Relaxed structures: Fm-3m Pt(110) on I4/mmm Bi2O2Se(103)

6 cells of Pt(110) on 2 of Bi2O2Se(103), with [001] along [010]; the film is strained by +1.1% and −1.3% in the plane and +0.5% along its normal. The learned potential PET-MAD placed the film on the substrate, for up to three pairs of terminations. DFT then relaxed up to 6 Å on each side of the interface, with the rest of the substrate held and the rest of the film rigid, and the same atoms of each slab alone.

The interface (Bi32O32Pt54Se16), relaxed in r2SCAN+rVV10:
134
Lattice="3.8845 0 0 0 16.8887 0 0 0 48" pbc="T T F"
O 1.914 6.685 7.15
O 3.856 15.13 7.15
Bi 1.919 4.446 7.679
Bi 3.861 12.89 7.679
Se 3.872 1.992 7.944
Se 1.93 10.436 7.944
Bi 3.804 7.522 7.984
Bi 1.862 15.966 7.984
O 3.864 5.377 8.489
O 1.922 13.822 8.489
O 1.933 4.138 9.874
O 3.875 12.583 9.874
Bi 1.938 1.848 10.278
Bi 3.88 10.293 10.278
Se 1.968 7.634 10.508
Se 0.026 16.078 10.508
Bi 3.873 4.982 10.827
Bi 1.931 13.427 10.827
O 3.877 2.798 11.296
O 1.934 11.242 11.296
O 1.942 1.405 12.659
O 0 9.85 12.659
Bi 0 7.597 13.195
Bi 1.942 16.041 13.195
Se 1.942 4.957 13.362
Se 0 13.402 13.362
Bi 0 2.318 13.53
Bi 1.942 10.763 13.53
O 0 0.065 14.065
O 1.942 8.509 14.065
O 0 7.169 15.471
O 1.942 15.614 15.471
Bi 0 4.916 16.006
Bi 1.942 13.361 16.006
Se 1.942 2.277 16.174
Se 0 10.721 16.174
Bi 1.942 8.082 16.341
Bi 0 16.527 16.341
O 1.942 5.829 16.877
O 0 14.274 16.877
O 0 4.489 18.282
O 1.942 12.933 18.282
Bi 0 2.236 18.818
Bi 1.942 10.68 18.818
Se 0 8.041 18.985
Se 1.942 16.485 18.985
Bi 1.942 5.402 19.153
Bi 0 13.846 19.153
O 1.942 3.149 19.688
O 0 11.593 19.688
O 0 1.809 21.094
O 1.942 10.253 21.094
Bi 1.942 8 21.63
Bi 0 16.444 21.63
Se 0 5.361 21.797
Se 1.942 13.805 21.797
Bi 1.942 2.721 21.964
Bi 0 11.166 21.964
O 1.942 0.469 22.5
O 0 8.913 22.5
O 1.923 7.603 23.911
O 0.019 16.048 23.911
Bi 1.888 5.329 24.454
Bi 0.054 13.773 24.454
Se 0.002 2.626 24.593
Se 1.94 11.07 24.593
Bi 1.929 0.085 24.725
Bi 0.013 8.53 24.725
O 3.852 6.258 25.236
O 1.974 14.703 25.236
O 1.86 4.871 26.686
O 0.082 13.315 26.686
Bi 1.931 2.679 27.338
Bi 0.009 11.124 27.338
Bi 3.821 5.886 27.585
Se 1.821 8.405 27.56
Bi 2.005 14.33 27.586
Se 0.12 16.85 27.56
O 3.844 3.574 28.066
O 1.982 12.019 28.066
Pt 0.863 0.364 29.858
Pt 0.944 3.22 29.895
Pt 1.076 8.808 29.858
Pt 0.995 11.664 29.895
Pt 1.033 6.018 30.054
Pt 0.906 14.463 30.053
Pt 2.836 1.798 31.161
Pt 2.975 7.439 31.242
Pt 2.988 10.242 31.161
Pt 2.848 15.884 31.242
Pt 2.933 4.614 31.268
Pt 2.89 13.058 31.268
Pt 0.915 0.403 32.589
Pt 0.961 3.19 32.617
Pt 1.024 8.848 32.589
Pt 0.978 11.634 32.617
Pt 0.985 6.025 32.737
Pt 0.954 14.469 32.737
Pt 2.895 1.793 34.017
Pt 2.924 7.454 34.043
Pt 2.928 10.238 34.017
Pt 2.899 15.898 34.043
Pt 2.916 4.593 34.051
Pt 2.907 13.037 34.051
Pt 0.969 0.394 35.436
Pt 0.969 3.209 35.436
Pt 0.969 6.024 35.436
Pt 0.969 8.839 35.436
Pt 0.969 11.653 35.436
Pt 0.969 14.468 35.436
Pt 2.912 1.802 36.802
Pt 2.912 4.616 36.802
Pt 2.912 7.431 36.802
Pt 2.912 10.246 36.802
Pt 2.912 13.061 36.802
Pt 2.912 15.876 36.802
Pt 0.97 0.395 38.195
Pt 0.97 3.21 38.195
Pt 0.97 6.024 38.195
Pt 0.97 8.839 38.195
Pt 0.97 11.654 38.195
Pt 0.97 14.469 38.195
Pt 2.916 1.801 39.688
Pt 2.916 4.616 39.688
Pt 2.916 7.431 39.688
Pt 2.916 10.246 39.688
Pt 2.916 13.06 39.688
Pt 2.916 15.875 39.688
Pt 0.976 0.393 40.88
Pt 0.976 3.208 40.88
Pt 0.976 6.022 40.88
Pt 0.976 8.837 40.88
Pt 0.976 11.652 40.88
Pt 0.976 14.467 40.88

The strained slab of Fm-3m Pt(110) alone (Pt54), relaxed in r2SCAN+rVV10:
54
Lattice="3.8845 0 0 0 16.8887 0 0 0 24" pbc="T T F"
Pt 0.974 0.393 6.585
Pt 0.974 3.208 6.585
Pt 0.974 6.024 6.585
Pt 0.974 8.838 6.585
Pt 0.974 11.654 6.585
Pt 0.974 14.468 6.585
Pt 2.916 1.801 7.769
Pt 2.916 4.615 7.769
Pt 2.916 7.43 7.769
Pt 2.916 10.245 7.768
Pt 2.916 13.06 7.769
Pt 2.916 15.875 7.77
Pt 0.972 0.393 9.263
Pt 0.972 3.208 9.263
Pt 0.972 6.022 9.263
Pt 0.972 8.837 9.263
Pt 0.972 11.651 9.263
Pt 0.972 14.466 9.263
Pt 2.913 1.8 10.615
Pt 2.913 4.615 10.615
Pt 2.913 7.429 10.615
Pt 2.913 10.244 10.614
Pt 2.913 13.059 10.615
Pt 2.913 15.874 10.615
Pt 0.971 0.393 12.008
Pt 0.971 3.208 12.008
Pt 0.971 6.022 12.008
Pt 0.971 8.837 12.008
Pt 0.971 11.652 12.008
Pt 0.971 14.467 12.008
Pt 2.913 1.8 13.374
Pt 2.913 4.615 13.374
Pt 2.913 7.43 13.374
Pt 2.913 10.245 13.374
Pt 2.913 13.059 13.374
Pt 2.913 15.874 13.374
Pt 0.972 0.393 14.767
Pt 0.972 3.208 14.767
Pt 0.972 6.023 14.767
Pt 0.972 8.838 14.767
Pt 0.972 11.652 14.767
Pt 0.972 14.467 14.767
Pt 2.918 1.8 16.26
Pt 2.918 4.615 16.26
Pt 2.918 7.429 16.26
Pt 2.918 10.244 16.26
Pt 2.918 13.059 16.26
Pt 2.918 15.874 16.26
Pt 0.977 0.391 17.452
Pt 0.977 3.206 17.452
Pt 0.977 6.021 17.452
Pt 0.977 8.836 17.452
Pt 0.977 11.651 17.452
Pt 0.977 14.465 17.452
